Relaxed surfaces of TiSe2 (R-3m)

Miller indices refer to the conventional cell with roughly a = 3.5 Å, c = 20.4 Å. A slab's termination, or an adsorbate's site, needn't be the most stable one. Unless it was free, the lattice is the bulk crystal's, which may come from another functional.

A (0001) slab (4 Se and 2 Ti atoms), relaxed in r2SCAN+D4:
6
Lattice="3.5478 0 0 -1.7739 3.0725 0 0 0 24.4859" pbc="T T F"
Se 0 0 7.337
Ti 1.774 1.024 8.861
Se 0 2.048 10.38
Se 0 2.048 14.106
Ti 0 0 15.625
Se 1.774 1.024 17.149
